Relaxed structures: Pm-3m Ni3Ge(100) on I4/mcm W5Si3(100)

4 cells of Ni3Ge(100) on 1 of W5Si3(100), with [011] along [001]; the film is strained by −1.1% and −3.7% in the plane and +2.4% along its normal. The learned potential PET-MAD placed the film on the substrate, for up to three pairs of terminations. DFT then relaxed up to 6 Å on each side of the interface, with the rest of the substrate held and the rest of the film rigid, and the same atoms of each slab alone.

The interface (16 Ge, 48 Ni, 18 Si and 30 W atoms), relaxed in r2SCAN+rVV10:
112
Lattice="4.9253 0 0 0 9.5955 0 0 0 40.96" pbc="T T F"
W 0.003 4.175 6.516
W 2.465 5.421 6.514
Si 2.465 2.991 7.16
Si 0.006 6.6 7.157
W 0.003 2.219 8.184
W 2.463 7.379 8.185
Si 1.23 0.002 8.536
Si 3.694 0.003 8.537
W 1.234 4.798 8.902
W 3.696 4.795 8.9
W 2.462 2.121 9.55
W 0.001 7.479 9.545
Si 0.002 3.16 10.494
Si 2.467 6.436 10.494
W 4.923 0.663 10.901
W 2.464 8.934 10.898
W 2.463 4.06 11.495
W 0.002 5.538 11.491
Si 2.463 1.61 12.011
Si 0 7.986 12.011
W 0 2.653 12.896
W 2.463 6.943 12.896
W 1.231 0 13.621
W 3.694 0 13.621
Si 1.231 4.798 13.621
Si 3.694 4.798 13.621
W 2.463 2.653 14.346
W 0 6.943 14.346
Si 0.001 1.623 15.211
Si 2.465 7.977 15.227
W 4.922 4.104 15.788
W 2.458 5.5 15.77
W 2.456 0.727 16.261
W 4.924 8.875 16.25
Si 2.51 3.181 16.835
Si 0.029 6.436 16.826
W 0.005 2.136 17.64
W 2.468 7.428 17.676
Si 3.731 0.006 18.398
W 1.237 4.793 18.425
Si 1.263 9.544 18.42
W 3.701 4.862 18.459
W 2.448 2.174 19.175
W 4.885 7.378 19.222
Si 4.838 3.082 19.961
Ni 0.099 0.765 20.099
Si 2.289 6.543 20.062
Ni 2.642 8.803 20.124
W 2.632 4.224 20.965
W 0.212 5.236 21.258
Ni 3.424 2.041 21.605
Ni 0.933 2.456 21.776
Ni 3.525 7.15 21.797
Ni 1.005 7.629 21.772
Ge 1.736 0.311 21.896
Ni 4.144 9.463 22.095
Ni 3.916 3.917 23.195
Ni 1.482 4.077 23.389
Ni 2.328 1.691 23.732
Ni 4.892 6.1 23.655
Ge 2.429 6.155 23.66
Ni 2.424 8.585 23.72
Ge 4.77 1.734 23.803
Ge 4.905 8.443 23.909
Ni 1.155 0.293 25.472
Ni 3.595 0.273 25.466
Ni 1.102 2.734 25.536
Ni 3.539 2.717 25.547
Ni 3.585 5.034 25.47
Ni 1.104 5.067 25.553
Ni 1.189 7.43 25.559
Ni 3.615 7.421 25.557
Ge 2.363 1.47 27.332
Ni 4.825 1.47 27.332
Ni 2.363 3.869 27.332
Ge 4.825 3.869 27.332
Ge 2.363 6.267 27.332
Ni 4.825 6.267 27.332
Ni 2.363 8.666 27.332
Ge 4.825 8.666 27.332
Ni 1.131 0.27 29.136
Ni 3.594 0.27 29.136
Ni 1.131 2.669 29.136
Ni 3.594 2.669 29.136
Ni 1.131 5.068 29.136
Ni 3.594 5.068 29.136
Ni 1.131 7.467 29.136
Ni 3.594 7.467 29.136
Ge 2.364 1.47 30.917
Ni 4.824 1.47 30.932
Ni 2.362 3.869 30.932
Ge 4.826 3.868 30.917
Ge 2.364 6.267 30.917
Ni 4.824 6.268 30.932
Ni 2.362 8.667 30.932
Ge 4.826 8.666 30.917
Ni 1.132 0.272 32.73
Ni 3.595 0.271 32.732
Ni 1.132 2.67 32.732
Ni 3.595 2.671 32.73
Ni 1.132 5.07 32.73
Ni 3.595 5.068 32.732
Ni 1.132 7.467 32.732
Ni 3.595 7.469 32.73
Ge 2.366 1.471 34.492
Ni 4.828 1.471 34.5
Ni 2.365 3.87 34.5
Ge 4.828 3.869 34.492
Ge 2.366 6.268 34.492
Ni 4.828 6.269 34.5
Ni 2.365 8.667 34.5
Ge 4.828 8.667 34.492

The strained slab of Pm-3m Ni3Ge(100) alone (16 Ge and 48 Ni atoms), relaxed in r2SCAN+rVV10:
64
Lattice="4.9253 0 0 0 9.5955 0 0 0 25.6" pbc="T T F"
Ni 3.302 0.57 6.483
Ni 1.471 2.381 6.483
Ni 3.934 2.968 6.483
Ni 0.84 4.779 6.484
Ni 3.303 5.366 6.484
Ni 1.469 7.179 6.484
Ni 3.931 7.766 6.484
Ni 0.84 9.578 6.484
Ni 4.848 1.475 8.246
Ni 2.386 3.872 8.246
Ni 4.848 6.272 8.245
Ni 2.386 8.671 8.245
Ge 2.385 1.474 8.395
Ge 4.848 3.873 8.395
Ge 2.385 6.271 8.395
Ge 4.849 8.671 8.395
Ni 1.157 0.277 10.12
Ni 3.62 0.271 10.12
Ni 1.152 2.676 10.12
Ni 3.614 2.67 10.12
Ni 1.157 5.075 10.12
Ni 3.62 5.069 10.12
Ni 1.152 7.474 10.12
Ni 3.614 7.468 10.12
Ge 2.386 1.473 11.93
Ni 4.848 1.473 11.93
Ni 2.386 3.872 11.93
Ge 4.848 3.872 11.93
Ge 2.386 6.271 11.93
Ni 4.848 6.271 11.93
Ni 2.386 8.67 11.93
Ge 4.848 8.67 11.93
Ni 1.155 0.274 13.734
Ni 3.617 0.274 13.734
Ni 1.155 2.672 13.734
Ni 3.617 2.672 13.734
Ni 1.155 5.071 13.734
Ni 3.617 5.071 13.734
Ni 1.155 7.47 13.734
Ni 3.617 7.47 13.734
Ge 2.387 1.473 15.515
Ni 4.848 1.474 15.53
Ni 2.385 3.872 15.53
Ge 4.849 3.872 15.515
Ge 2.387 6.271 15.515
Ni 4.848 6.271 15.53
Ni 2.385 8.67 15.53
Ge 4.849 8.67 15.515
Ni 1.155 0.275 17.328
Ni 3.618 0.274 17.33
Ni 1.155 2.673 17.33
Ni 3.618 2.674 17.328
Ni 1.155 5.073 17.328
Ni 3.618 5.072 17.33
Ni 1.155 7.471 17.33
Ni 3.618 7.472 17.328
Ge 2.389 1.474 19.09
Ni 4.851 1.474 19.098
Ni 2.388 3.873 19.098
Ge 4.851 3.873 19.09
Ge 2.389 6.272 19.09
Ni 4.851 6.272 19.098
Ni 2.388 8.671 19.098
Ge 4.851 8.671 19.09
